Relaxed point defects in NaB3 (P4/mbm)

Each is one defect in a periodic cell, named by the atoms that it adds and removes. Nearby atoms may have rearranged, and its site needn't be the most stable one. Unless it was free, the lattice is the bulk crystal's, which may come from another functional.

Pd in place of one Na atom (B72Na23Pd, charge +1), relaxed in r2SCAN:
96
Lattice="6.107 -6.107 4.2459 -6.107 -6.107 -4.2459 6.107 0 -8.4917" pbc="T T T"
B -0.007 -6.098 -11.849
B 2.266 -8.159 -10.612
B 1 -6.893 -10.612
B 0.779 -5.11 -10.601
B 2.044 -3.871 -10.585
B 3.064 -9.166 -9.379
B -0.017 -6.111 -9.375
B 3.038 -3.067 -9.382
Na 5.442 -9.824 -8.491
Na 0.851 -8.315 -8.49
Na 3.941 -7.006 -8.5
Na 2.211 -5.311 -8.473
Na 5.269 -3.879 -8.498
B 3.058 -9.163 -7.602
B -0.022 -6.12 -7.599
B 6.116 -6.099 -7.629
B 3.045 -3.063 -7.615
B 5.094 -11.426 -6.37
B 3.837 -10.166 -6.368
B 2.044 -9.948 -6.377
B 4.048 -8.376 -6.353
B 2.264 -8.153 -6.367
B 8.385 -8.13 -6.363
B -0.789 -7.133 -6.371
B 0.996 -6.898 -6.367
B 7.147 -6.892 -6.376
B -1.023 -5.34 -6.351
B 5.103 -5.334 -6.387
B 0.771 -5.11 -6.365
B 6.883 -5.102 -6.378
B 3.832 -4.076 -6.392
B 2.037 -3.844 -6.368
B 8.155 -3.838 -6.366
B 4.059 -2.28 -6.387
B 2.274 -2.055 -6.38
B 5.321 -1.009 -6.371
B 5.294 -7.117 -6.345
B 3.035 -9.162 -5.127
B -0.005 -6.124 -5.129
B 6.105 -6.133 -5.144
B 3.051 -3.071 -5.146
Na 2.209 -11.388 -4.27
Na 0.812 -8.352 -4.259
Na -2.25 -6.953 -4.271
Na 2.205 -5.266 -4.255
Na 8.324 -5.256 -4.252
Na 5.265 -3.903 -4.257
Na 0.858 -2.201 -4.254
Na 5.239 -10.02 -4.236
Na 6.938 -8.339 -4.246
Na 3.897 -6.956 -4.229
Na 10.008 -6.946 -4.244
Na -3.954 -5.233 -4.238
Na -0.821 -3.901 -4.242
Na 3.9 -0.875 -4.249
B 3.027 -9.174 -3.353
B -0.014 -6.136 -3.361
B 6.114 -6.125 -3.372
B 3.051 -3.072 -3.371
B -0.81 -7.126 -2.157
B 0.784 -11.219 -2.136
B 3.826 -10.178 -2.105
B 2.045 -9.981 -2.149
B -2.055 -8.383 -2.142
B 4.067 -8.398 -2.118
B 2.282 -8.12 -2.125
B 5.332 -7.132 -2.128
B 1.038 -6.887 -2.132
B 7.122 -6.898 -2.134
B -1.016 -5.34 -2.123
B 5.1 -5.342 -2.141
B 0.766 -5.101 -2.131
B 6.888 -5.107 -2.138
B -2.282 -4.077 -2.126
B 3.829 -4.079 -2.139
B 2.037 -3.843 -2.137
B 4.059 -2.29 -2.133
B 2.27 -2.06 -2.136
B 1.011 -0.791 -2.124
B 3.074 -9.158 -0.866
B 0.001 -6.098 -0.875
B 6.114 -6.118 -0.9
B 3.054 -3.066 -0.9
Pd 1.242 -7.936 -0.011
Na 3.939 -6.933 0.005
Na 2.222 -5.224 -0.004
Na 5.235 -3.932 -0.017
Na 0.861 -2.187 0.006
B 3.07 -9.164 0.869
B 6.108 -6.116 0.883
B 3.05 -3.06 0.882
B 4.066 -8.392 2.126
B 5.332 -7.121 2.127
B 5.101 -5.326 2.124
B 3.842 -4.064 2.125
B 6.106 -6.101 3.358

Pd in place of one Na atom (B144Na47Pd, charge -1), relaxed in r2SCAN:
192
Lattice="12.2139 0 0 0 12.2139 0 0 0 12.7376" pbc="T T T"
Na 2.144 0.917 0
Na 8.328 0.859 0.001
Na 5.244 2.203 0
Na 11.604 2.439 0
Na 6.969 3.899 -0.001
Pd 1.265 4.319 -0.001
Na 3.923 5.25 0.001
Na 10.078 5.196 -0.001
Na 8.354 6.917 -0.001
Na 2.197 6.976 0.001
Na 5.253 8.305 0
Na 11.364 8.296 0
Na 0.848 10.021 -0.001
Na 6.959 10.012 -0.001
Na 3.864 11.407 0
Na 10.02 11.38 0
B 0.001 0.014 0.888
B 6.109 -0.001 0.887
B 3.056 3.04 0.888
B 9.179 3.05 0.887
B 6.115 6.106 0.888
B 12.199 6.109 0.889
B 3.055 9.164 0.888
B 9.159 9.163 0.887
B 5.104 0.776 2.126
B 11.215 0.792 2.114
B 0.786 1.001 2.138
B 6.889 1.004 2.119
B 3.841 2.032 2.132
B 9.954 2.051 2.114
B 2.057 2.261 2.143
B 8.16 2.273 2.119
B 4.065 3.815 2.132
B 10.164 3.837 2.138
B 2.269 4.056 2.136
B 8.38 4.056 2.122
B 5.334 5.092 2.124
B 11.421 5.111 2.144
B 1.002 5.323 2.136
B 7.119 5.326 2.123
B 5.102 6.884 2.12
B 11.191 6.894 2.133
B 0.761 7.118 2.131
B 6.887 7.115 2.121
B 3.833 8.153 2.121
B 9.936 8.158 2.126
B 2.041 8.385 2.124
B 8.15 8.388 2.119
B 4.064 9.938 2.121
B 10.163 9.943 2.119
B 2.275 10.169 2.123
B 8.377 10.171 2.12
B 5.334 11.204 2.118
B 11.435 11.211 2.119
B 1.006 11.431 2.123
B 7.117 11.431 2.12
B 3.061 3.043 3.368
B 9.158 3.048 3.357
B 6.11 6.106 3.356
B 12.204 6.114 3.368
B 3.056 9.161 3.356
B 9.156 9.166 3.355
B 6.111 12.21 3.355
B 12.211 12.209 3.357
Na 2.196 0.853 4.249
Na 8.307 0.855 4.242
Na 5.255 2.199 4.245
Na 11.363 2.201 4.24
Na 0.856 3.909 4.246
Na 6.96 3.907 4.24
Na 3.901 5.247 4.233
Na 10.014 5.248 4.248
Na 2.194 6.954 4.235
Na 8.311 6.961 4.241
Na 5.251 8.303 4.244
Na 11.36 8.308 4.245
Na 0.855 10.012 4.241
Na 6.96 10.014 4.243
Na 3.908 11.364 4.239
Na 10.016 11.36 4.243
B 3.059 3.046 5.134
B 9.158 3.05 5.133
B 6.108 6.107 5.133
B 12.209 6.11 5.134
B 3.055 9.16 5.133
B 9.159 9.163 5.133
B 6.111 12.211 5.133
B 12.211 12.21 5.133
B 5.103 0.779 6.368
B 11.207 0.78 6.369
B 0.777 1.003 6.369
B 6.887 1.003 6.368
B 3.837 2.044 6.369
B 9.941 2.046 6.368
B 2.049 2.272 6.368
B 8.154 2.273 6.368
B 4.061 3.829 6.368
B 10.165 3.83 6.369
B 2.274 4.056 6.367
B 8.377 4.056 6.369
B 5.328 5.1 6.368
B 11.434 5.102 6.369
B 1.003 5.326 6.369
B 7.113 5.324 6.368
B 5.102 6.888 6.368
B 11.206 6.889 6.368
B 0.776 7.113 6.369
B 6.886 7.112 6.369
B 3.836 8.154 6.368
B 9.941 8.155 6.369
B 2.048 8.38 6.368
B 8.154 8.383 6.369
B 4.06 9.938 6.368
B 10.165 9.939 6.369
B 2.272 10.165 6.368
B 8.378 10.167 6.369
B 5.331 11.206 6.368
B 11.434 11.206 6.369
B 1.004 11.43 6.368
B 7.115 11.43 6.369
B 3.057 3.047 7.603
B 9.158 3.05 7.604
B 6.108 6.106 7.604
B 12.208 6.11 7.603
B 3.055 9.16 7.604
B 9.159 9.163 7.604
B 6.11 12.211 7.604
B 12.212 12.21 7.604
Na 2.196 0.853 8.488
Na 8.307 0.855 8.495
Na 5.256 2.199 8.493
Na 11.364 2.202 8.499
Na 0.857 3.908 8.49
Na 6.96 3.908 8.495
Na 3.901 5.247 8.502
Na 10.014 5.249 8.488
Na 2.194 6.954 8.503
Na 8.311 6.961 8.498
Na 5.251 8.304 8.494
Na 11.36 8.308 8.494
Na 0.855 10.012 8.495
Na 6.961 10.013 8.493
Na 3.909 11.363 8.496
Na 10.016 11.36 8.494
B 3.062 3.041 9.369
B 9.157 3.049 9.379
B 6.109 6.107 9.381
B 12.205 6.113 9.369
B 3.055 9.161 9.381
B 9.157 9.164 9.382
B 6.114 12.209 9.381
B 12.21 12.209 9.38
B 5.106 0.775 10.61
B 11.213 0.791 10.622
B 0.785 1.002 10.599
B 6.892 1.002 10.618
B 3.842 2.029 10.604
B 9.954 2.053 10.623
B 2.058 2.259 10.593
B 8.16 2.275 10.617
B 4.066 3.812 10.607
B 10.164 3.838 10.599
B 2.271 4.054 10.601
B 8.38 4.058 10.614
B 5.332 5.093 10.612
B 11.424 5.109 10.594
B 1.004 5.322 10.601
B 7.116 5.326 10.614
B 5.1 6.885 10.616
B 11.193 6.892 10.605
B 0.763 7.117 10.606
B 6.886 7.115 10.617
B 3.832 8.153 10.616
B 9.938 8.156 10.61
B 2.04 8.386 10.612
B 8.151 8.386 10.618
B 4.063 9.939 10.616
B 10.165 9.942 10.618
B 2.274 10.17 10.613
B 8.378 10.169 10.618
B 5.335 11.203 10.618
B 11.435 11.212 10.618
B 1.005 11.432 10.614
B 7.119 11.429 10.617
B -0.001 0.016 11.849
B 3.056 3.037 11.849
B 9.177 3.053 11.849
B 6.111 6.106 11.849
B 12.201 6.108 11.849
B 3.054 9.165 11.849
B 9.16 9.161 11.85
B 6.111 12.212 11.85

Pd in place of one Na atom (B144Na47Pd, atomic moments summing to 0.8 μB), relaxed in r2SCAN:
192
Lattice="12.2139 0 0 0 12.2139 0 0 0 12.7376" pbc="T T T"
Na 2.151 0.906 0.005
Na 8.326 0.862 0.003
Na 5.262 2.208 0.003
Na 11.57 2.416 0.004
Na 6.972 3.909 0
Pd 1.239 4.296 0.002
Na 10.059 5.21 0.003
Na 3.931 5.279 0.001
Na 8.344 6.937 0.002
Na 2.208 6.997 0.002
Na 5.255 8.311 0.001
Na 11.366 8.318 0.002
Na 0.852 10.03 0.001
Na 6.961 10.017 0.001
Na 3.875 11.402 0
Na 10.018 11.391 0.001
B 0.001 0.02 0.889
B 6.109 0.003 0.887
B 3.063 3.06 0.88
B 9.177 3.057 0.889
B 0.002 6.117 0.88
B 6.115 6.111 0.89
B 3.053 9.171 0.89
B 9.163 9.166 0.888
B 5.101 0.783 2.119
B 11.213 0.797 2.117
B 0.784 1.006 2.14
B 6.888 1.011 2.12
B 3.833 2.046 2.122
B 9.954 2.056 2.118
B 2.052 2.26 2.148
B 8.16 2.278 2.12
B 4.064 3.829 2.131
B 10.162 3.841 2.14
B 2.273 4.08 2.138
B 8.38 4.062 2.125
B 5.335 5.101 2.127
B 11.416 5.108 2.148
B 1.023 5.329 2.138
B 7.118 5.33 2.126
B 5.102 6.891 2.122
B 11.203 6.889 2.122
B 0.772 7.121 2.13
B 6.887 7.119 2.123
B 3.833 8.158 2.123
B 9.94 8.157 2.119
B 2.043 8.393 2.128
B 8.154 8.388 2.121
B 4.062 9.943 2.123
B 10.169 9.945 2.121
B 2.273 10.176 2.126
B 8.381 10.171 2.124
B 5.331 11.209 2.121
B 11.436 11.217 2.119
B 1.005 11.437 2.125
B 7.114 11.437 2.124
B 6.105 0.005 3.358
B 12.209 0.001 3.36
B 3.049 3.053 3.363
B 9.158 3.052 3.361
B 6.11 6.111 3.359
B 12.211 6.104 3.363
B 3.055 9.167 3.359
B 9.163 9.161 3.358
Na 8.306 0.856 4.246
Na 5.252 2.203 4.246
Na 11.354 2.195 4.247
Na 6.962 3.909 4.245
Na 3.91 5.255 4.244
Na 2.201 6.963 4.245
Na 8.304 6.967 4.245
Na 5.253 8.307 4.246
Na 11.362 8.308 4.246
Na 0.854 10.017 4.245
Na 6.963 10.018 4.246
Na 3.911 11.359 4.245
Na 10.016 11.36 4.245
Na 2.198 0.843 4.259
Na 0.839 3.895 4.257
Na 9.999 5.254 4.261
B 6.106 0.004 5.135
B 12.212 0 5.135
B 3.048 3.057 5.137
B 9.159 3.052 5.136
B 0 6.104 5.136
B 6.108 6.109 5.135
B 3.054 9.163 5.136
B 9.162 9.162 5.135
B 5.098 0.784 6.37
B 11.204 0.78 6.37
B 0.773 1.009 6.371
B 6.883 1.01 6.37
B 3.831 2.048 6.371
B 9.939 2.045 6.371
B 2.042 2.278 6.371
B 8.152 2.277 6.371
B 4.057 3.835 6.371
B 10.168 3.828 6.371
B 2.271 4.064 6.371
B 8.38 4.061 6.371
B 5.329 5.103 6.37
B 11.436 5.098 6.371
B 1.008 5.327 6.37
B 7.114 5.326 6.37
B 5.101 6.891 6.37
B 11.206 6.887 6.371
B 0.779 7.114 6.37
B 6.886 7.115 6.37
B 3.835 8.156 6.371
B 9.942 8.154 6.371
B 2.047 8.384 6.371
B 8.154 8.384 6.371
B 4.06 9.941 6.37
B 10.169 9.939 6.371
B 2.271 10.169 6.37
B 8.38 10.169 6.371
B 5.329 11.21 6.37
B 11.436 11.207 6.37
B 1.006 11.435 6.371
B 7.113 11.436 6.371
B 6.106 0.004 7.606
B 12.211 0 7.606
B 3.048 3.057 7.605
B 9.159 3.052 7.606
B 0.001 6.104 7.605
B 6.108 6.109 7.605
B 3.054 9.163 7.605
B 9.162 9.162 7.606
Na 2.197 0.845 8.484
Na 8.306 0.856 8.495
Na 5.253 2.204 8.496
Na 11.354 2.195 8.493
Na 0.84 3.897 8.483
Na 6.963 3.909 8.494
Na 3.91 5.255 8.495
Na 10.002 5.252 8.481
Na 2.201 6.964 8.496
Na 8.305 6.966 8.495
Na 5.253 8.307 8.494
Na 11.362 8.308 8.496
Na 0.854 10.017 8.494
Na 6.963 10.018 8.493
Na 3.911 11.359 8.494
Na 10.016 11.36 8.494
B 6.105 0.005 9.383
B 12.211 0.001 9.381
B 3.049 3.053 9.38
B 9.159 3.052 9.381
B 6.111 6.111 9.382
B 12.21 6.104 9.379
B 3.055 9.165 9.382
B 9.164 9.162 9.383
B 5.101 0.783 10.621
B 11.214 0.796 10.624
B 0.785 1.005 10.603
B 6.888 1.011 10.62
B 3.833 2.045 10.62
B 9.954 2.055 10.625
B 2.052 2.26 10.595
B 8.161 2.279 10.622
B 4.065 3.829 10.613
B 10.163 3.839 10.602
B 2.274 4.081 10.603
B 8.381 4.063 10.617
B 5.335 5.1 10.613
B 11.416 5.108 10.594
B 1.024 5.33 10.604
B 7.118 5.329 10.615
B 5.102 6.89 10.618
B 11.202 6.889 10.619
B 0.771 7.121 10.612
B 6.888 7.118 10.618
B 3.834 8.158 10.618
B 9.941 8.158 10.623
B 2.044 8.391 10.613
B 8.154 8.388 10.62
B 4.062 9.943 10.618
B 10.169 9.946 10.621
B 2.273 10.174 10.615
B 8.381 10.171 10.617
B 5.331 11.209 10.62
B 11.438 11.217 10.622
B 1.007 11.438 10.617
B 7.114 11.437 10.617
B 0.001 0.02 11.853
B 6.109 0.004 11.853
B 3.062 3.059 11.862
B 9.177 3.057 11.853
B 0.002 6.117 11.861
B 6.114 6.11 11.851
B 3.054 9.17 11.851
B 9.162 9.167 11.854

Rh in place of one Na atom (B72Na23Rh), loosely relaxed in r2SCAN:
96
Lattice="6.107 -6.107 4.2459 -6.107 -6.107 -4.2459 6.107 0 -8.4917" pbc="T T T"
B -0.011 -6.096 -11.848
B 2.27 -8.157 -10.612
B 0.997 -6.891 -10.611
B 0.772 -5.11 -10.598
B 2.037 -3.86 -10.594
B 3.065 -9.166 -9.38
B -0.018 -6.114 -9.375
B 3.037 -3.063 -9.389
Na 5.454 -9.81 -8.491
Na 0.846 -8.318 -8.49
Na 3.965 -7.019 -8.497
Na 2.22 -5.315 -8.483
Na 5.262 -3.896 -8.507
B 3.059 -9.165 -7.602
B -0.022 -6.115 -7.597
B 6.127 -6.111 -7.636
B 3.037 -3.066 -7.618
B 5.093 -11.429 -6.369
B 3.834 -10.166 -6.367
B 2.045 -9.948 -6.378
B 4.047 -8.381 -6.354
B 2.263 -8.157 -6.369
B 8.388 -8.122 -6.38
B -0.788 -7.133 -6.369
B 5.306 -7.124 -6.351
B 0.992 -6.898 -6.366
B 7.159 -6.891 -6.389
B 5.104 -5.348 -6.393
B 0.767 -5.113 -6.364
B 6.878 -5.098 -6.366
B 3.827 -4.081 -6.399
B 2.035 -3.847 -6.372
B 8.15 -3.833 -6.364
B 4.055 -2.286 -6.385
B 2.273 -2.063 -6.38
B 5.318 -1.01 -6.374
B -1.027 -5.344 -6.344
B 6.115 -6.135 -5.151
B 3.029 -9.16 -5.129
B -0.009 -6.131 -5.127
B 3.054 -3.076 -5.148
Na 2.209 -11.376 -4.26
Na 6.935 -8.343 -4.255
Na -2.25 -6.94 -4.265
Na 2.201 -5.269 -4.252
Na 8.326 -5.259 -4.255
Na 5.26 -3.925 -4.271
Na 0.854 -2.206 -4.25
Na 5.223 -10.023 -4.222
Na 0.82 -8.341 -4.245
Na 3.901 -6.959 -4.232
Na 10.008 -6.952 -4.247
Na -3.966 -5.207 -4.241
Na -0.837 -3.905 -4.238
Na 3.899 -0.873 -4.249
B -0.006 -6.133 -3.354
B 6.122 -6.132 -3.372
B 3.057 -3.069 -3.369
B 3.029 -9.164 -3.347
B 0.779 -11.217 -2.134
B 3.813 -10.174 -2.105
B 2.037 -9.963 -2.14
B -2.053 -8.386 -2.141
B 4.071 -8.401 -2.13
B 2.285 -8.107 -2.114
B -0.797 -7.131 -2.148
B 5.339 -7.136 -2.132
B 1.051 -6.88 -2.119
B 7.123 -6.9 -2.133
B -1.017 -5.35 -2.124
B 5.103 -5.347 -2.143
B 0.761 -5.094 -2.138
B 6.89 -5.112 -2.137
B -2.293 -4.08 -2.128
B 3.827 -4.078 -2.136
B 2.034 -3.834 -2.139
B 4.06 -2.291 -2.128
B 2.276 -2.055 -2.135
B 1.011 -0.785 -2.125
B 3.062 -9.146 -0.86
B 0.011 -6.104 -0.868
B 6.114 -6.121 -0.901
B 3.049 -3.066 -0.899
Rh 1.272 -7.905 -0.016
Na 3.934 -6.941 0.003
Na 2.217 -5.233 -0.002
Na 5.236 -3.93 -0.015
Na 0.854 -2.191 0.005
B 3.065 -9.153 0.862
B 6.109 -6.116 0.884
B 3.048 -3.059 0.885
B 4.071 -8.402 2.134
B 5.335 -7.125 2.13
B 5.1 -5.33 2.126
B 3.837 -4.064 2.127
B 6.103 -6.1 3.358

Rh in place of one Na atom (B72Na23Rh, charge -2), loosely relaxed in r2SCAN:
96
Lattice="6.107 -6.107 4.2459 -6.107 -6.107 -4.2459 6.107 0 -8.4917" pbc="T T T"
B -0.007 -6.106 -11.85
B 2.271 -8.165 -10.62
B 1.001 -6.903 -10.622
B 0.777 -5.117 -10.598
B 2.041 -3.847 -10.593
B 3.065 -9.176 -9.39
B 0.001 -6.129 -9.382
B 3.045 -3.061 -9.371
Na 5.478 -9.789 -8.494
Na 0.864 -8.334 -8.498
Na 3.98 -7.038 -8.498
Na 2.248 -5.299 -8.483
Na 5.236 -3.936 -8.496
B 3.066 -9.188 -7.614
B 0.012 -6.135 -7.61
B 6.088 -6.122 -7.616
B 3.036 -3.055 -7.599
B 5.098 -11.447 -6.376
B 3.835 -10.19 -6.392
B 2.037 -9.958 -6.384
B 4.058 -8.402 -6.361
B 2.278 -8.175 -6.374
B 8.372 -8.145 -6.374
B -0.771 -7.142 -6.376
B 5.313 -7.137 -6.35
B 1.018 -6.909 -6.376
B 7.113 -6.898 -6.39
B -1.016 -5.363 -6.383
B 5.058 -5.341 -6.361
B 0.771 -5.113 -6.375
B 6.848 -5.101 -6.36
B 3.806 -4.073 -6.36
B 2.025 -3.835 -6.364
B 8.136 -3.839 -6.37
B 4.048 -2.283 -6.37
B 2.254 -2.045 -6.366
B 5.321 -1.02 -6.371
B 3.045 -9.198 -5.144
B 0.005 -6.13 -5.144
B 6.073 -6.111 -5.13
B 3.034 -3.044 -5.132
Na 2.18 -11.381 -4.256
Na 5.256 -10.023 -4.251
Na 6.949 -8.312 -4.255
Na 10.005 -6.954 -4.251
Na -2.237 -6.923 -4.256
Na 8.3 -5.273 -4.27
Na -0.889 -3.934 -4.255
Na 5.244 -3.92 -4.256
Na 0.858 -8.318 -4.237
Na 3.889 -7 -4.237
Na 2.208 -5.267 -4.247
Na -3.976 -5.195 -4.246
Na 0.821 -2.228 -4.243
Na 3.899 -0.845 -4.239
B 3.055 -9.209 -3.369
B 0.004 -6.117 -3.371
B 6.083 -6.121 -3.357
B 3.044 -3.053 -3.359
B 0.771 -11.215 -2.138
B 3.828 -10.217 -2.14
B 2.03 -9.959 -2.146
B -2.049 -8.391 -2.147
B 4.065 -8.429 -2.135
B 2.272 -8.159 -2.106
B -0.783 -7.123 -2.147
B 5.319 -7.145 -2.125
B 1.031 -6.891 -2.128
B 7.101 -6.892 -2.124
B -1.022 -5.348 -2.13
B 5.079 -5.345 -2.118
B 0.753 -5.092 -2.147
B 6.869 -5.111 -2.13
B -2.289 -4.083 -2.121
B 3.816 -4.073 -2.124
B 2.024 -3.827 -2.132
B 4.062 -2.288 -2.125
B 2.273 -2.044 -2.126
B 1.004 -0.781 -2.123
B 3.034 -9.191 -0.883
B 0.004 -6.122 -0.882
B 6.087 -6.122 -0.888
B 3.042 -3.059 -0.893
Rh 1.281 -7.86 -0.007
Na 3.908 -6.981 0.003
Na 2.189 -5.247 -0.004
Na 5.251 -3.914 -0.001
Na 0.831 -2.215 -0.006
B 3.033 -9.168 0.879
B 6.093 -6.126 0.89
B 3.045 -3.063 0.882
B 4.066 -8.414 2.14
B 5.325 -7.135 2.131
B 5.093 -5.335 2.131
B 3.828 -4.073 2.121
B 6.097 -6.105 3.357

Rh in place of one Na atom (B72Na23Rh, charge -1, atomic moments summing to 0.9 μB), loosely relaxed in r2SCAN:
96
Lattice="6.107 -6.107 4.2459 -6.107 -6.107 -4.2459 6.107 0 -8.4917" pbc="T T T"
B -0.008 -6.102 -11.85
B 2.274 -8.159 -10.618
B 1.001 -6.894 -10.618
B 0.777 -5.11 -10.602
B 2.037 -3.844 -10.599
B 3.067 -9.168 -9.386
B -0.005 -6.118 -9.38
B 3.046 -3.065 -9.38
Na 5.461 -9.807 -8.497
Na 0.859 -8.319 -8.498
Na 3.975 -7.02 -8.499
Na 2.238 -5.299 -8.49
Na 5.248 -3.919 -8.506
B 3.064 -9.172 -7.609
B -0.004 -6.122 -7.605
B 6.108 -6.111 -7.621
B 3.041 -3.062 -7.608
B 5.1 -11.433 -6.375
B 3.839 -10.171 -6.379
B 2.048 -9.95 -6.378
B 4.054 -8.386 -6.36
B 2.272 -8.164 -6.372
B 8.38 -8.136 -6.374
B -0.778 -7.133 -6.37
B 5.315 -7.122 -6.356
B 1.004 -6.901 -6.373
B 7.134 -6.889 -6.378
B -1.015 -5.349 -6.366
B 5.089 -5.339 -6.374
B 0.774 -5.114 -6.372
B 6.867 -5.095 -6.358
B 3.823 -4.07 -6.378
B 2.037 -3.841 -6.368
B 8.146 -3.834 -6.366
B 4.051 -2.28 -6.378
B 2.267 -2.056 -6.37
B 5.321 -1.011 -6.371
B 3.044 -9.171 -5.137
B -0.002 -6.124 -5.136
B 6.102 -6.117 -5.137
B 3.049 -3.061 -5.138
Na 2.206 -11.368 -4.253
Na 6.952 -8.316 -4.253
Na 10.007 -6.955 -4.253
Na -2.24 -6.924 -4.257
Na 8.314 -5.263 -4.259
Na 5.253 -3.914 -4.258
Na 5.252 -10.016 -4.244
Na 0.848 -8.316 -4.239
Na 3.903 -6.97 -4.234
Na 2.204 -5.268 -4.246
Na -3.966 -5.193 -4.243
Na -0.864 -3.917 -4.242
Na 0.841 -2.215 -4.241
Na 3.903 -0.857 -4.244
B 3.049 -9.176 -3.36
B -0.005 -6.118 -3.363
B 6.108 -6.121 -3.362
B 3.051 -3.062 -3.363
B 0.78 -11.215 -2.138
B 3.827 -10.186 -2.124
B 2.043 -9.954 -2.136
B -2.048 -8.388 -2.145
B 4.073 -8.41 -2.136
B 2.283 -8.134 -2.123
B -0.782 -7.129 -2.144
B 5.333 -7.133 -2.127
B 1.036 -6.885 -2.128
B 7.115 -6.894 -2.126
B -1.022 -5.347 -2.127
B 5.098 -5.342 -2.128
B 0.758 -5.095 -2.14
B 6.886 -5.11 -2.131
B -2.289 -4.08 -2.125
B 3.826 -4.071 -2.13
B 2.033 -3.833 -2.133
B 4.06 -2.285 -2.128
B 2.275 -2.052 -2.128
B 1.008 -0.783 -2.125
B 3.056 -9.165 -0.875
B 0.003 -6.114 -0.878
B 6.108 -6.118 -0.892
B 3.049 -3.061 -0.895
Rh 1.249 -7.92 -0.016
Na 3.909 -6.964 0.001
Na 2.195 -5.25 -0.006
Na 5.25 -3.917 -0.005
Na 0.841 -2.21 0.001
B 3.053 -9.161 0.873
B 6.103 -6.119 0.887
B 3.047 -3.062 0.883
B 4.067 -8.405 2.136
B 5.331 -7.127 2.131
B 5.1 -5.331 2.127
B 3.834 -4.067 2.124
B 6.104 -6.098 3.356

Rh in place of one Na atom (B72Na23Rh, charge +1, atomic moments summing to 0.9 μB), loosely relaxed in r2SCAN:
96
Lattice="6.107 -6.107 4.2459 -6.107 -6.107 -4.2459 6.107 0 -8.4917" pbc="T T T"
B -0.013 -6.094 -11.847
B 2.263 -8.159 -10.608
B 0.995 -6.893 -10.608
B 0.769 -5.111 -10.597
B 2.036 -3.878 -10.585
B 3.062 -9.168 -9.375
B -0.022 -6.113 -9.372
B 3.038 -3.066 -9.392
Na 5.475 -9.783 -8.488
Na 0.846 -8.313 -8.485
Na 3.937 -7.013 -8.495
Na 2.208 -5.317 -8.479
Na 5.274 -3.882 -8.509
B 3.056 -9.164 -7.598
B -0.025 -6.113 -7.592
B 6.132 -6.135 -7.629
B 3.043 -3.065 -7.622
B 5.087 -11.428 -6.369
B 3.831 -10.169 -6.364
B 2.039 -9.949 -6.376
B 4.041 -8.382 -6.35
B 2.256 -8.154 -6.363
B 8.383 -8.137 -6.386
B -0.792 -7.13 -6.363
B 0.993 -6.893 -6.36
B 7.137 -6.909 -6.398
B 5.096 -5.358 -6.397
B 0.768 -5.106 -6.365
B 6.892 -5.105 -6.372
B 3.836 -4.083 -6.407
B 2.04 -3.851 -6.375
B 8.153 -3.838 -6.363
B 4.062 -2.284 -6.388
B 2.278 -2.063 -6.386
B 5.318 -1.009 -6.374
B 5.29 -7.129 -6.343
B -1.028 -5.335 -6.336
B 6.109 -6.135 -5.154
B 3.061 -3.078 -5.153
B 3.026 -9.16 -5.125
B -0.007 -6.124 -5.122
Na 2.209 -11.388 -4.266
Na 0.809 -8.35 -4.252
Na 6.927 -8.353 -4.253
Na -2.256 -6.95 -4.269
Na 2.205 -5.262 -4.254
Na 5.271 -3.915 -4.274
Na 0.873 -2.2 -4.26
Na 5.22 -10.028 -4.225
Na 3.894 -6.952 -4.235
Na 10.013 -6.947 -4.246
Na 8.335 -5.257 -4.248
Na -3.963 -5.23 -4.239
Na -0.821 -3.892 -4.234
Na 3.9 -0.877 -4.249
B -0.013 -6.136 -3.351
B 6.123 -6.132 -3.377
B 3.059 -3.072 -3.372
B 3.028 -9.173 -3.344
B -0.822 -7.128 -2.154
B 0.778 -11.22 -2.135
B 3.803 -10.184 -2.1
B 2.032 -9.98 -2.147
B -2.061 -8.387 -2.137
B 4.066 -8.385 -2.126
B 2.264 -8.131 -2.102
B 5.336 -7.136 -2.135
B 1.033 -6.886 -2.111
B 7.126 -6.907 -2.142
B -1.013 -5.341 -2.124
B 5.104 -5.346 -2.146
B 0.766 -5.093 -2.13
B 6.894 -5.115 -2.141
B -2.29 -4.076 -2.128
B 3.834 -4.079 -2.138
B 2.04 -3.837 -2.138
B 4.063 -2.29 -2.129
B 2.278 -2.056 -2.137
B 1.015 -0.787 -2.126
B 3.043 -9.137 -0.868
B 0.013 -6.125 -0.879
B 6.118 -6.12 -0.906
B 3.051 -3.065 -0.899
Rh 1.336 -7.848 -0.014
Na 3.956 -6.919 0.001
Na 2.231 -5.213 -0.004
Na 5.234 -3.933 -0.015
Na 0.863 -2.181 0.006
B 3.047 -9.147 0.873
B 6.111 -6.115 0.882
B 3.048 -3.059 0.886
B 4.073 -8.392 2.125
B 5.339 -7.124 2.127
B 5.101 -5.33 2.126
B 3.839 -4.066 2.129
B 6.104 -6.1 3.359
